Relaxed point defects in Cu2HgSnSe2S2 (C2)

Each is one defect in a periodic cell, named by the atoms that it adds and removes. Nearby atoms may have rearranged, and its site needn't be the most stable one. Unless it was free, the lattice is the bulk crystal's, which may come from another functional.

In in place of one Sn atom (Cu12Hg6InS12Se12Sn5, charge +1), loosely relaxed in r2SCAN:
48
Lattice="3.6998 -8.5722 5.1185 3.6998 8.5722 5.1185 -5.1469 0 10.2438" pbc="T T T"
Cu 1.2 -2.78 3.573
Cu 1.098 2.961 3.738
Se -0.466 -1.428 4.69
Hg 3.629 -5.704 5.023
Hg 3.602 5.531 5.038
Hg 3.635 -0.049 5.108
Se 1.634 -4.05 5.606
Se 1.565 1.505 5.691
Cu -0.124 0.031 6.609
S 4.43 -1.451 7.125
S 4.404 4.251 7.133
S -1.855 1.373 7.178
S 3.507 -6.789 7.433
Sn 2.416 -2.745 7.673
Sn 2.415 2.904 7.68
In 2.412 8.067 7.679
S 1.338 -6.788 7.933
S 0.397 -1.462 8.234
S 0.417 4.24 8.229
Cu -1.303 -2.869 8.815
Cu 4.934 0.042 8.756
Cu -1.336 2.899 8.757
Se -3.118 -1.461 9.615
Se 3.211 -4.047 9.747
Se 3.252 1.516 9.677
Hg 1.184 -0.05 10.241
Hg 1.206 -5.687 10.333
Hg 1.212 5.514 10.329
Se 5.265 -1.427 10.676
Se -0.948 1.523 10.747
Se -0.97 -4.256 10.804
Cu -2.157 -0.315 11.428
Cu 3.746 2.968 11.631
Cu 3.604 -2.791 11.798
S 1.835 -1.479 12.314
S 1.925 4.123 12.363
Sn -0.159 -8.52 12.798
Sn -0.166 -2.852 12.804
Sn -0.156 2.847 12.797
S -2.234 4.123 13.247
S -2.171 -1.48 13.284
Cu 1.839 -0.315 14.171
Se 0.648 -4.249 14.804
Se 0.627 1.521 14.859
Se 2.793 -1.465 15.985
Cu 0.976 -2.868 16.797
Cu 1.002 2.898 16.85
S 1.532 1.364 18.423

In in place of one Sn atom (Cu24Hg12InS24Se24Sn11, charge -1), relaxed in r2SCAN:
96
Lattice="1.1263 8.5722 10.2404 -1.1263 8.5722 -10.2404 -12.5464 5.7148 0.0069" pbc="T T T"
Cu -4.981 11.444 -8.797
Cu -11.248 14.282 -8.801
S -6.693 12.827 -8.209
S -12.922 15.682 -8.177
In -2.411 8.631 -7.679
Sn -8.687 11.493 -7.668
S -4.456 9.956 -7.171
S -10.696 12.816 -7.156
Cu -6.127 8.55 -6.554
Cu -12.398 11.436 -6.543
Se -1.564 7.217 -5.681
Se -7.869 10.066 -5.697
Hg -3.64 5.743 -5.151
Hg -3.715 11.337 -5.196
Hg -9.985 14.26 -5.122
Se -5.812 7.199 -4.53
Se -12.081 10.062 -4.521
Se -5.806 12.919 -4.536
Se -12.087 15.787 -4.527
Cu -1.282 8.575 -3.673
Cu -7.554 11.434 -3.675
Cu -1.279 14.288 -3.676
Cu -7.551 17.143 -3.675
S -2.995 4.246 -3.09
S -9.264 7.091 -3.074
S -2.983 9.972 -3.084
S -9.264 12.821 -3.08
S -2.995 15.675 -3.1
S -9.257 18.53 -3.078
Sn -4.979 8.635 -2.573
Sn -4.987 14.338 -2.565
Sn -11.263 11.484 -2.546
Sn -11.265 17.204 -2.549
S -0.713 7.106 -2.022
S -6.994 9.953 -2.039
S -0.71 12.821 -2.03
S -6.987 15.677 -2.029
Cu -2.419 5.705 -1.444
Cu -8.698 8.567 -1.437
Cu -2.416 11.431 -1.437
Cu -8.692 14.286 -1.434
Se -4.156 7.22 -0.593
Se -10.443 10.064 -0.577
Se -4.173 12.919 -0.586
Se -10.434 15.788 -0.574
Hg -6.268 5.699 -0.005
Hg -6.274 11.397 -0.008
Hg -12.543 14.257 0.013
Hg -0.054 14.314 0.029
Hg -6.257 17.123 0.005
Hg -12.529 8.478 0.077
Se -2.102 4.345 0.575
Se -8.376 7.215 0.587
Se -2.103 10.074 0.593
Se -8.387 12.921 0.589
Se -2.134 15.781 0.57
Se -8.377 18.638 0.597
Cu -3.85 8.575 1.439
Cu -10.129 11.427 1.445
Cu -3.843 14.287 1.439
Cu -10.126 17.149 1.453
S -5.555 9.962 2.039
S -5.557 15.664 2.039
S -11.824 18.541 2.045
S -11.837 12.811 2.051
Sn -1.289 5.753 2.562
Sn -7.56 8.634 2.563
Sn -1.284 11.509 2.561
Sn -7.562 14.347 2.557
S -3.291 7.098 3.077
S -9.554 9.972 3.098
S -3.295 12.82 3.09
S -9.568 15.672 3.092
Cu -4.994 5.71 3.684
Cu -11.263 8.59 3.698
Cu -4.993 11.43 3.686
Cu -11.27 14.281 3.691
Se -6.739 7.212 4.537
Se -0.466 10.076 4.531
Se -6.732 12.935 4.539
Se -0.474 4.35 4.551
Hg -2.571 8.543 5.108
Hg -8.839 11.412 5.128
Hg -8.848 17.118 5.134
Se -4.684 10.065 5.707
Se -10.955 12.928 5.72
Cu -0.157 11.434 6.564
Cu -6.425 14.287 6.57
Sn -3.857 11.486 7.68
Sn -10.147 14.344 7.705
S 0.4 9.964 8.207
S -5.866 12.812 8.209
Cu -1.295 8.558 8.798
Cu -7.567 11.421 8.808
Se -3.028 10.073 9.659
Se -9.306 12.916 9.664

One interstitial H atom (Cu12HHg6S12Se12Sn6, charge +1), loosely relaxed in r2SCAN:
49
Lattice="3.6998 -8.5722 5.1185 3.6998 8.5722 5.1185 -5.1469 0 10.2438" pbc="T T T"
S 0.641 1.183 1.74
H 0.817 1.993 2.851
Cu 1.276 -2.865 3.7
Cu 1.552 3.316 4.25
Se -0.448 -1.367 4.547
Se 1.559 -4.213 5.72
Se 1.624 1.491 5.742
Cu -0.165 -0.012 6.541
S 4.426 -1.455 7.153
S -1.838 1.38 7.178
S 4.436 4.239 7.174
Sn 2.431 -2.779 7.674
Sn 2.427 2.933 7.72
S 0.419 -1.469 8.181
S 0.417 4.253 8.212
Cu -1.265 -2.872 8.789
Cu 4.977 -0.004 8.804
Cu -1.272 2.848 8.812
Se -3.021 -1.402 9.625
Se 3.153 -4.218 9.681
Se 3.242 1.474 9.657
Hg 1.124 -0.052 10.225
Hg 1.07 -5.819 10.282
Hg 1.133 5.659 10.276
Se -0.983 -4.218 10.814
Se 5.28 -1.404 10.785
Se -0.969 1.49 10.82
Cu -2.626 -0.085 11.62
Cu 3.539 2.821 11.647
Cu 3.536 -2.869 11.682
S 1.859 -1.451 12.275
S 1.872 4.226 12.278
Sn -0.148 -8.519 12.798
Sn -0.136 -2.783 12.768
Sn 5.989 -0.052 12.82
Sn -0.133 2.903 12.796
S -2.154 -1.495 13.328
S 4.09 1.389 13.31
S -2.097 4.323 13.257
Cu 2.395 0 13.936
Se 0.704 -4.2 14.751
Se 0.669 1.497 14.783
Hg -1.504 -5.543 15.122
Hg -1.424 -0.043 15.332
Hg -1.41 5.669 15.401
Se 2.747 -1.355 15.927
Cu 0.959 -2.81 16.727
Cu 0.981 2.852 16.785
S 1.532 1.364 18.419

One interstitial H atom (Cu12HHg6S12Se12Sn6, charge -1), loosely relaxed in r2SCAN:
49
Lattice="3.6998 -8.5722 5.1185 3.6998 8.5722 5.1185 -5.1469 0 10.2438" pbc="T T T"
S 0.651 1.397 2.05
Cu 1.241 -2.78 3.658
Cu 1.298 2.854 3.687
Se -0.548 -1.367 4.545
Hg 3.478 -5.804 5.085
Se 1.532 -4.154 5.678
Se 1.625 1.489 5.686
Cu -0.166 0.044 6.497
S 4.427 -1.452 7.136
S -1.864 1.424 7.124
S 4.431 4.252 7.189
Sn 2.38 -8.5 7.707
Sn 2.431 -2.782 7.662
Sn 2.421 2.917 7.662
S 0.439 -1.428 8.135
S 0.388 4.223 8.157
Cu -1.267 -2.794 8.754
Cu 4.984 0.001 8.791
Cu -1.22 2.767 8.842
Se 3.24 -4.217 9.627
Se -3.004 -1.295 9.62
Se 3.256 1.511 9.638
Hg 1.058 5.623 10.227
Hg 1.025 -5.625 10.262
Hg 1.27 -0.212 10.262
Se -1.016 -4.102 10.766
Se 5.322 -1.342 10.821
Se -0.795 1.372 10.843
H -2.707 2.951 11.327
Cu 3.556 -2.865 11.63
Cu -2.74 0.085 11.615
Cu 3.551 2.855 11.662
S 1.896 -1.486 12.293
S 1.848 4.259 12.268
Sn -0.158 -8.484 12.76
Sn -0.123 2.896 12.823
Sn -0.148 -2.904 13.007
S -2.243 -1.415 13.217
S 4.107 1.421 13.337
S -2.086 4.258 13.471
Cu 2.404 0.001 13.913
Se 0.661 1.472 14.794
Hg -1.462 -0.128 15.231
Se 0.747 -4.662 15.299
Hg -1.365 5.753 15.444
Se 2.691 -1.366 15.932
Cu 1.006 2.93 16.723
Cu 1.014 -2.84 16.912
S 1.511 1.401 18.357

One interstitial H atom (Cu12HHg6S12Se12Sn6, atomic moments summing to 0.7 μB), loosely relaxed in r2SCAN:
49
Lattice="3.6998 -8.5722 5.1185 3.6998 8.5722 5.1185 -5.1469 0 10.2438" pbc="T T T"
S 0.907 1.213 1.622
H 1.038 2.061 2.71
Cu 1.281 -2.875 3.691
Cu 1.537 3.313 4.271
Se -0.438 -1.428 4.554
Hg 3.638 -0.072 5.118
Hg 3.683 5.755 5.202
Se 1.578 -4.242 5.717
Se 1.558 1.48 5.761
Cu -0.219 -0.084 6.535
S 4.413 -1.473 7.161
S -1.846 1.372 7.165
S 4.431 4.238 7.161
Sn 2.428 -2.809 7.683
Sn 2.421 2.941 7.708
Sn 2.325 -8.384 7.769
S 0.433 -1.484 8.21
S 0.416 4.255 8.203
Cu -1.251 -2.897 8.792
Cu 4.994 -0.036 8.835
Cu -1.272 2.851 8.789
Se -3.007 -1.42 9.607
Se 3.28 1.5 9.642
Se 3.127 -4.24 9.7
Hg 1.041 -5.899 10.203
Hg 1.218 -0.073 10.223
Hg 1.13 5.726 10.236
Se -0.982 -4.232 10.819
Se -0.851 1.504 10.781
Se 5.282 -1.349 10.863
Cu -2.449 -0.119 11.57
Cu 3.495 2.862 11.634
Cu 3.551 -2.858 11.678
S 1.852 -1.473 12.295
S 1.822 4.267 12.258
Sn -0.157 -8.517 12.8
Sn -0.136 -2.812 12.769
Sn -0.145 2.921 12.803
S -2.145 -1.513 13.316
S 3.823 1.436 13.327
S -2.109 4.328 13.293
Cu 2.257 -0.02 13.977
Se 0.7 -4.216 14.746
Se 0.553 1.499 14.814
Hg -1.479 -5.629 15.21
Se 2.703 -1.359 15.947
Cu 0.943 -2.848 16.737
Cu 0.98 2.852 16.786
S 1.522 1.36 18.418

One interstitial Li atom (Cu12Hg6LiS12Se12Sn6, charge -1), relaxed in r2SCAN:
49
Lattice="3.6998 -8.5722 5.1185 3.6998 8.5722 5.1185 -5.1469 0 10.2438" pbc="T T T"
S 0.733 1.421 2.016
Cu 1.297 -2.892 3.706
Cu 1.337 2.879 3.667
Se -0.377 -1.312 4.497
Hg 3.689 5.866 5.258
Se 1.797 1.5 5.629
Se 1.557 -4.25 5.71
Cu 0.127 -0.07 6.514
S -1.368 1.458 7.111
S 4.379 4.299 7.141
S 4.416 -1.547 7.173
Sn 2.413 -8.438 7.676
Sn 2.415 -2.875 7.679
Sn 2.413 2.923 7.675
S 0.416 -1.546 8.182
S 0.446 4.297 8.213
Cu -1.318 -2.886 8.837
Cu -1.26 2.897 8.818
Cu 4.727 -0.084 8.851
Se 3.269 -4.252 9.643
Se -3.056 -1.33 9.583
Se 3.036 1.492 9.714
Hg 1.156 5.854 10.099
Hg 1.008 -0.115 10.25
Hg 1.202 -5.866 10.379
Se -0.947 -4.286 10.812
Se -1.066 1.476 10.798
Se 5.203 -1.324 10.864
Cu 3.519 -2.899 11.648
Cu -2.77 -0.046 11.672
Cu 3.491 2.866 11.678
S 1.822 -1.503 12.281
S 1.743 4.267 12.262
Sn -0.166 -7.998 12.769
Sn -0.164 -2.853 12.794
Sn -0.158 2.772 12.793
Li -0.166 5.84 12.795
S -2.15 -1.503 13.312
S 4.093 1.417 13.338
S -2.055 4.268 13.334
Cu 2.445 -0.044 13.921
Se 0.612 -4.291 14.774
Se 0.739 1.472 14.797
Hg -1.528 -5.871 15.224
Hg -1.329 -0.127 15.349
Se 2.732 -1.358 15.985
Cu 0.987 -2.902 16.756
Cu 0.936 2.898 16.771
S 1.046 1.466 18.487

One interstitial Li atom (Cu12Hg6LiS12Se12Sn6, atomic moments summing to 0.8 μB), relaxed in r2SCAN:
49
Lattice="3.6998 -8.5722 5.1185 3.6998 8.5722 5.1185 -5.1469 0 10.2438" pbc="T T T"
S 0.737 1.411 2.021
Cu 1.295 -2.881 3.707
Cu 1.318 2.876 3.67
Se -0.403 -1.316 4.503
Hg 3.653 -5.777 5.068
Hg 3.654 5.788 5.274
Se 1.56 -4.23 5.716
Se 1.693 1.505 5.661
Cu -0.006 -0.016 6.523
S -1.599 1.458 7.112
S 4.43 -1.51 7.176
S 4.406 4.263 7.168
Sn 2.414 -8.446 7.675
Sn 2.415 -2.826 7.675
Sn 2.413 2.92 7.675
S 0.401 -1.51 8.174
S 0.421 4.265 8.186
Cu -1.297 -2.892 8.82
Cu 4.845 -0.021 8.832
Cu -1.276 2.885 8.813
Se 3.265 -4.229 9.635
Se -3.063 -1.372 9.615
Se 3.136 1.502 9.685
Hg 1.175 5.787 10.081
Hg 1.08 -0.099 10.226
Hg 1.166 -5.774 10.283
Se -0.968 -4.25 10.818
Se -1.028 1.454 10.783
Se 5.227 -1.32 10.85
Cu 3.523 -2.883 11.644
Cu -2.749 -0.034 11.676
Cu 3.507 2.865 11.676
S 1.833 -1.485 12.276
S 1.749 4.249 12.26
Sn -0.157 -8.21 12.796
Sn -0.162 -2.818 12.795
Sn -0.159 2.753 12.793
Li -0.162 5.769 12.798
S -2.157 -1.487 13.321
S 4.09 1.406 13.33
S -2.064 4.249 13.331
Cu 2.426 -0.03 13.921
Se 0.639 -4.25 14.772
Se 0.702 1.454 14.808
Hg -1.403 -0.103 15.371
Se 2.747 -1.37 15.979
Cu 0.975 -2.896 16.769
Cu 0.953 2.882 16.775
S 1.281 1.456 18.477

One interstitial Li atom (Cu24Hg12LiS24Se24Sn12, charge +1), relaxed in r2SCAN:
97
Lattice="1.1263 8.5722 10.2404 -1.1263 8.5722 -10.2404 -12.5464 5.7148 0.0069" pbc="T T T"
Cu -4.963 11.441 -8.807
Cu -11.254 14.291 -8.794
S -6.681 12.815 -8.227
S -12.957 15.68 -8.203
Sn -2.412 8.637 -7.696
Sn -8.697 11.529 -7.661
S -4.435 9.94 -7.184
S -10.704 12.838 -7.136
Cu -6.126 8.539 -6.582
Cu -12.4 11.438 -6.544
Se -1.591 7.229 -5.71
Se -7.857 10.055 -5.731
Hg -3.666 11.368 -5.175
Hg -9.972 14.28 -5.102
Hg -9.982 8.603 -5.049
Se -5.807 12.882 -4.589
Se -5.827 7.196 -4.543
Se -12.097 10.097 -4.513
Se -12.085 15.788 -4.524
Cu -1.281 8.582 -3.683
Cu -7.562 11.413 -3.713
Cu -1.245 14.279 -3.7
Cu -7.553 17.116 -3.645
S -2.977 4.27 -3.098
S -9.247 7.101 -3.072
S -2.988 9.973 -3.093
S -9.242 12.816 -3.078
S -9.252 18.511 -3.05
Sn -4.906 14.346 -2.707
Sn -4.982 8.628 -2.586
Sn -11.259 11.515 -2.54
Sn -11.267 17.199 -2.543
S -7.006 9.942 -2.072
S -0.725 7.117 -2.035
S -0.722 12.818 -2.037
S -6.916 15.642 -1.989
Cu -2.419 5.717 -1.437
Cu -8.699 8.56 -1.42
Cu -2.398 11.402 -1.432
Cu -8.706 14.287 -1.434
Se -4.162 7.224 -0.597
Se -10.43 10.078 -0.578
Se -4.209 12.941 -0.63
Se -10.432 15.778 -0.567
Hg -6.272 5.718 -0.004
Hg -0.003 8.544 0.002
Hg -12.539 8.56 0.008
Hg -6.269 11.226 0.002
Li -6.272 14.358 0.005
Hg -6.272 17.406 -0.007
Hg -12.541 19.984 -0.009
Se -2.104 4.365 0.583
Se -8.386 7.217 0.605
Se -2.111 10.069 0.59
Se -8.333 12.937 0.642
Se -2.118 15.775 0.578
Se -8.455 18.672 0.627
Cu -3.844 8.562 1.433
Cu -3.846 14.293 1.448
Cu -10.146 11.409 1.45
Cu -10.161 17.133 1.462
S -11.823 12.826 2.05
S -5.635 15.647 1.995
S -11.838 18.55 2.046
S -5.543 9.94 2.079
Sn -1.279 5.782 2.555
Sn -7.565 8.624 2.59
Sn -1.292 11.509 2.553
Sn -7.639 14.348 2.714
S -3.292 7.096 3.077
S -9.564 9.962 3.099
S -3.309 12.813 3.085
S -9.615 15.71 3.146
Cu -4.993 5.702 3.663
Cu -11.265 8.565 3.689
Cu -4.983 11.405 3.723
Cu -11.297 14.285 3.71
Se -0.458 4.355 4.526
Se -0.464 10.1 4.535
Se -6.719 7.203 4.553
Se -6.734 12.885 4.596
Hg -2.571 8.593 5.056
Hg -2.567 14.282 5.097
Hg -8.863 11.358 5.164
Se -4.694 10.048 5.74
Se -10.939 12.927 5.713
Cu -0.15 11.444 6.562
Cu -6.424 14.273 6.589
S -1.804 7.132 7.102
Sn -3.852 11.527 7.664
Sn -10.13 14.358 7.685
S 0.418 9.972 8.199
S -5.873 12.806 8.234
Cu -1.256 8.554 8.787
Cu -7.59 11.433 8.815
Se -2.962 10.104 9.618
Se -9.316 12.943 9.662

One interstitial Mg atom (Cu12Hg6MgS12Se12Sn6, charge +2), relaxed in r2SCAN:
49
Lattice="3.6998 -8.5722 5.1185 3.6998 8.5722 5.1185 -5.1469 0 10.2438" pbc="T T T"
S 0.744 1.433 2.02
Cu 1.332 -2.858 3.702
Cu 1.225 2.86 3.714
Se -0.373 -1.3 4.493
Hg 3.69 -5.686 5.139
Hg 3.698 -0.097 5.14
Hg 3.693 5.819 5.132
Se 1.575 1.457 5.65
Se 1.566 -4.195 5.725
Cu -0.183 0.016 6.534
S 4.501 4.321 7.122
S 4.385 -1.455 7.207
S -1.855 1.409 7.181
Sn 2.545 2.941 7.463
Sn 2.425 -8.43 7.653
Sn 2.401 -2.807 7.708
S 0.378 -1.467 8.16
S 0.511 4.229 8.243
Cu -1.276 -2.866 8.821
Cu -1.334 2.875 8.829
Cu 5.059 -0.064 8.854
Se 3.158 1.54 9.607
Se 3.215 -4.209 9.702
Se -3.002 -1.344 9.651
Hg 1.098 6.16 10.198
Hg 1.117 -5.735 10.265
Hg 1.136 -0.302 10.257
Mg 1.123 2.981 10.263
Se -0.98 -4.21 10.825
Se 5.246 -1.349 10.879
Se -0.901 1.533 10.924
Cu 3.506 -2.865 11.701
Cu -2.816 -0.061 11.676
Cu 3.554 2.893 11.718
S 1.722 4.246 12.272
S 1.865 -1.459 12.371
Sn -0.158 -2.803 12.813
Sn -0.175 -8.439 12.865
Sn -0.289 2.949 13.059
S -2.141 -1.455 13.322
S 4.099 1.408 13.347
S -2.262 4.307 13.407
Cu 2.416 0.029 13.996
Se 0.674 -4.195 14.806
Se 0.665 1.469 14.882
Se 2.608 -1.307 16.032
Cu 0.904 -2.869 16.831
Cu 1.005 2.862 16.826
S 1.506 1.423 18.504

One interstitial Mg atom (Cu12Hg6MgS12Se12Sn6), loosely relaxed in r2SCAN:
49
Lattice="3.6998 -8.5722 5.1185 3.6998 8.5722 5.1185 -5.1469 0 10.2438" pbc="T T T"
S 1.214 1.192 2.243
Cu 1.296 -2.707 3.499
Cu 1.378 2.868 3.733
Se -0.486 -1.2 4.361
Se 1.211 -3.658 5.706
Se 1.652 1.485 5.723
Hg 2.198 -6.03 5.892
Cu -0.125 -0.018 6.484
S -1.8 1.395 7.106
S 4.486 -1.408 7.199
S 4.511 4.208 7.159
Sn 2.52 -8.261 7.448
Sn 2.44 -2.679 7.7
Sn 2.482 2.901 7.674
S 0.427 -1.364 8.244
S 0.454 4.19 8.173
Cu -1.221 -2.82 8.822
Cu -1.323 2.853 8.787
Cu 5.172 0.052 8.867
Se 3.271 -4.241 9.589
Se -2.984 -1.332 9.609
Se 3.276 1.484 9.66
Hg 1.17 -5.793 10.111
Hg 1.283 5.716 10.084
Hg 1.245 -0.16 10.32
Se -0.92 -4.256 10.781
Se 5.34 -1.403 10.815
Se -0.769 1.548 10.787
Cu 3.626 -2.935 11.633
Cu -2.324 -0.084 11.578
Cu 3.283 2.78 11.774
S 1.908 -1.58 12.323
S 1.776 4.348 12.294
Sn -0.04 8.517 12.609
Sn -0.075 -2.957 12.812
Sn -0.145 2.951 12.855
S -1.985 -1.528 13.28
S 3.973 1.309 13.362
S -2.116 4.288 13.379
Cu 2.314 -0.075 13.985
Se 0.654 1.493 14.816
Se 0.631 -4.304 14.869
Mg -0.392 -6.598 15.315
Hg -1.433 -0.085 15.356
Hg -1.376 5.712 15.424
Se 2.732 -1.508 15.879
Cu 1.096 2.821 16.845
Cu 0.966 -2.874 16.851
S 1.819 1.373 18.474

One interstitial Mg atom (Cu12Hg6MgS12Se12Sn6, charge +1, atomic moments summing to 0.8 μB), relaxed in r2SCAN:
49
Lattice="3.6998 -8.5722 5.1185 3.6998 8.5722 5.1185 -5.1469 0 10.2438" pbc="T T T"
S 0.741 1.411 2.026
Cu 1.344 -2.849 3.68
Cu 1.136 2.857 3.719
Se -0.354 -1.291 4.485
Hg 3.688 -0.04 5.106
Se 1.642 -4.181 5.696
Se 1.548 1.474 5.653
Cu -0.196 0.018 6.541
S 4.495 4.311 7.117
S 4.351 -1.406 7.189
S -1.883 1.407 7.169
Sn 2.527 2.95 7.475
Sn 2.425 -8.459 7.648
Sn 2.405 -2.787 7.717
S 0.382 -1.455 8.166
S 0.529 4.227 8.272
Cu -1.281 -2.854 8.817
Cu -1.298 2.859 8.824
Cu 5.04 -0.055 8.86
Se -3.034 -1.367 9.646
Se 3.148 1.529 9.591
Se 3.133 -4.208 9.72
Hg 1.052 -5.752 10.259
Hg 1.046 -0.261 10.29
Mg 1.116 2.972 10.319
Hg 1.217 6.097 10.441
Se -1.016 -4.203 10.828
Se 5.249 -1.363 10.872
Se -0.914 1.534 10.914
Cu 3.533 -2.885 11.717
Cu -2.788 -0.046 11.654
Cu 3.661 2.866 11.652
S 1.915 4.255 12.228
S 1.873 -1.479 12.344
Sn -0.153 -2.804 12.8
Sn -0.196 -8.451 12.865
Sn -0.31 3.06 13.159
S -2.132 -1.45 13.304
S 4.107 1.395 13.315
S -2.473 4.381 13.385
Cu 2.439 0.005 13.961
Se 0.71 -4.18 14.786
Se 0.712 1.375 14.929
Hg -1.482 5.735 15.309
Hg -1.39 -5.692 15.386
Se 2.661 -1.322 16.006
Cu 0.884 -2.802 16.786
Cu 0.988 2.832 16.818
S 1.507 1.426 18.532

One interstitial O atom (Cu12Hg6OS12Se12Sn6, charge -2), loosely relaxed in r2SCAN:
49
Lattice="3.6998 -8.5722 5.1185 3.6998 8.5722 5.1185 -5.1469 0 10.2438" pbc="T T T"
S 0.716 1.287 2.007
Cu 1.028 3.081 3.378
Cu 1.263 -2.801 3.607
Se -0.503 -1.364 4.507
Hg 3.552 -5.594 5.146
Hg 3.57 0.044 5.158
Se 1.548 1.687 5.542
Se 1.298 -4.177 5.608
Cu 0.016 0.008 6.481
O 4.19 -4.237 6.931
S -1.748 1.354 7.144
S 4.425 4.262 7.123
S 4.404 -1.251 7.171
Sn 2.664 -3.025 7.508
Sn 2.424 2.92 7.641
Sn 2.412 -8.525 7.65
S 0.573 -1.528 8.068
S 0.485 4.3 8.223
Cu -1.188 -2.785 8.744
Cu 4.992 0.148 8.841
Cu -1.179 2.845 8.759
Se -2.969 -1.336 9.613
Se 3.183 1.514 9.66
Se 3.087 -4.153 9.822
Hg 1.079 -0.113 10.068
Hg 1.083 -5.786 10.281
Hg 1.074 5.743 10.315
Se -1.012 -4.176 10.769
Se 5.304 -1.364 10.782
Se -0.946 1.515 10.835
Cu -2.684 -0.027 11.648
Cu 3.523 -2.78 11.742
Cu 3.473 2.776 11.708
S 1.832 -1.357 12.251
S 1.848 4.247 12.304
Sn -0.112 -2.77 12.732
Sn -0.123 -8.48 12.765
Sn -0.126 2.913 12.841
S -2.121 -1.464 13.32
S 4.08 1.336 13.347
S -2.065 4.256 13.341
Cu 2.415 -0.082 14.049
Se 0.747 -4.241 14.59
Se 0.668 1.47 14.799
Hg -1.383 5.711 15.319
Se 2.591 -1.464 16.051
Cu 0.635 -3.026 16.702
Cu 0.98 2.853 16.78
S 1.604 1.47 18.486

One interstitial O atom (Cu12Hg6OS12Se12Sn6), loosely relaxed in r2SCAN:
49
Lattice="3.6998 -8.5722 5.1185 3.6998 8.5722 5.1185 -5.1469 0 10.2438" pbc="T T T"
S 0.489 1.368 1.955
Cu 1.6 2.804 3.64
Cu 1.266 -2.834 3.669
Se -0.516 -1.362 4.49
Hg 3.585 -5.726 5.065
Se 1.505 -4.203 5.684
Se 1.553 1.459 5.774
Cu -0.199 -0.065 6.552
S 4.362 -1.433 7.118
S -1.865 1.399 7.125
S 4.427 4.235 7.156
Sn 2.434 -2.836 7.631
Sn 2.411 2.918 7.684
S 0.391 -1.561 8.178
S 0.442 4.3 8.188
Cu -1.286 2.934 8.712
Cu 4.951 -0.005 8.788
Cu -1.379 -2.868 8.857
Se 3.356 -4.345 9.538
Se 3.256 1.523 9.669
Se -2.949 -1.187 9.81
Hg 1.169 -5.744 10.165
Hg 1.287 -0.204 10.168
Hg 1.18 5.592 10.344
Se -0.707 1.536 10.572
Se -0.945 -4.248 10.822
Se 5.246 -1.403 10.772
Cu 3.556 -2.949 11.565
Cu -2.479 0.364 11.732
Cu 3.437 2.911 11.705
S 1.874 -1.543 12.278
S 1.697 4.202 12.381
Sn -0.148 -8.496 12.835
Sn -0.164 -2.824 12.8
Sn 5.96 0.021 12.758
Sn -0.411 2.773 12.862
O -2.151 1.667 13.127
S -2.155 -1.497 13.298
S 4.016 1.389 13.308
S -2.1 4.544 13.364
Cu 2.392 -0.075 13.941
Se 0.632 -4.242 14.789
Se 0.731 1.479 14.808
Hg -1.429 0.04 15.286
Hg -1.337 5.818 15.461
Se 2.771 -1.367 15.971
Cu 0.951 -2.772 16.73
Cu 0.991 2.86 16.781
S 1.518 1.369 18.413

One interstitial O atom (Cu12Hg6OS12Se12Sn6, charge -1, atomic moments summing to 0.9 μB), loosely relaxed in r2SCAN:
49
Lattice="3.6998 -8.5722 5.1185 3.6998 8.5722 5.1185 -5.1469 0 10.2438" pbc="T T T"
S 0.539 1.387 1.962
Cu 1.23 -2.855 3.658
Cu 1.605 2.761 3.699
Se -0.52 -1.353 4.487
Hg 3.602 -5.732 5.089
Se 1.515 -4.2 5.68
Se 1.524 1.459 5.815
Cu -0.222 -0.066 6.566
S 4.359 -1.411 7.101
S -1.884 1.41 7.108
S 4.407 4.238 7.127
Sn 2.415 -2.807 7.634
Sn 2.394 2.935 7.693
S 0.366 -1.55 8.191
S 0.434 4.322 8.188
Cu -1.29 2.938 8.696
Cu -1.413 -2.872 8.835
Cu 4.963 -0.003 8.789
Se 3.331 -4.31 9.538
Se 3.261 1.532 9.659
Se -2.966 -1.198 9.772
Hg 1.167 -5.733 10.144
Hg 1.232 -0.127 10.172
Hg 1.168 5.58 10.364
Se -0.764 1.556 10.59
Se -0.948 -4.244 10.814
Se 5.262 -1.395 10.767
Cu 3.54 -2.935 11.554
Cu 3.444 2.912 11.682
Cu -2.452 0.275 11.841
S 1.87 -1.523 12.259
S 1.691 4.175 12.372
Sn 6.014 0.045 12.739
Sn -0.153 -8.498 12.81
Sn -0.157 -2.826 12.789
Sn -0.426 2.724 12.887
S -2.162 -1.544 13.306
S 4.055 1.39 13.277
O -2.072 1.551 13.318
S -2.123 4.502 13.317
Cu 2.436 -0.067 13.914
Se 0.632 -4.236 14.777
Se 0.812 1.494 14.815
Hg -1.399 0.085 15.271
Hg -1.333 5.792 15.371
Se 2.774 -1.359 15.949
Cu 0.944 -2.75 16.715
Cu 0.991 2.869 16.796
S 1.525 1.379 18.422

One interstitial Ni atom (Cu12Hg6NiS12Se12Sn6, charge +2, atomic moments summing to 1.8 μB), loosely relaxed in r2SCAN:
49
Lattice="3.6998 -8.5722 5.1185 3.6998 8.5722 5.1185 -5.1469 0 10.2438" pbc="T T T"
S 0.738 1.434 2.034
Cu 1.277 -2.863 3.726
Cu 1.311 2.924 3.656
Se -0.426 -1.281 4.515
Hg 3.676 -5.703 5.13
Hg 3.704 -0.075 5.131
Hg 3.673 5.742 5.266
Se 1.631 1.513 5.649
Se 1.555 -4.216 5.728
Cu -0.116 0.044 6.54
S 4.414 -1.435 7.208
S -1.842 1.412 7.156
S 4.418 4.247 7.193
Sn 2.406 -8.424 7.666
Sn 2.41 -2.794 7.685
Sn 2.419 2.894 7.655
S 0.37 4.185 8.138
S 0.423 -1.435 8.182
Cu -1.279 -2.798 8.848
Cu -1.336 2.84 8.848
Cu 4.957 0.052 8.852
Se 3.262 -4.198 9.647
Se -3.06 -1.346 9.691
Se 3.195 1.524 9.685
Hg 1.294 5.674 9.931
Hg 1.145 -5.708 10.255
Hg 1.161 -0.1 10.259
Se -0.965 -4.188 10.833
Se 5.265 -1.315 10.848
Se -1.015 1.387 10.777
Cu 3.554 -2.853 11.652
Cu -2.767 -0.03 11.703
Cu 3.464 2.912 11.69
Ni -0.295 5.128 12.082
S 1.86 -1.485 12.314
S 1.781 4.368 12.33
Sn -0.164 -2.783 12.823
Sn -0.148 2.672 12.783
Sn -0.153 -8.424 12.881
S 4.077 1.431 13.344
S -2.173 -1.476 13.353
S -2.055 4.326 13.358
Cu 2.397 -0.001 13.94
Se 0.654 -4.206 14.797
Se 0.696 1.469 14.853
Se 2.784 -1.387 16.039
Cu 0.94 -2.82 16.811
Cu 0.996 2.897 16.809
S 1.508 1.43 18.457
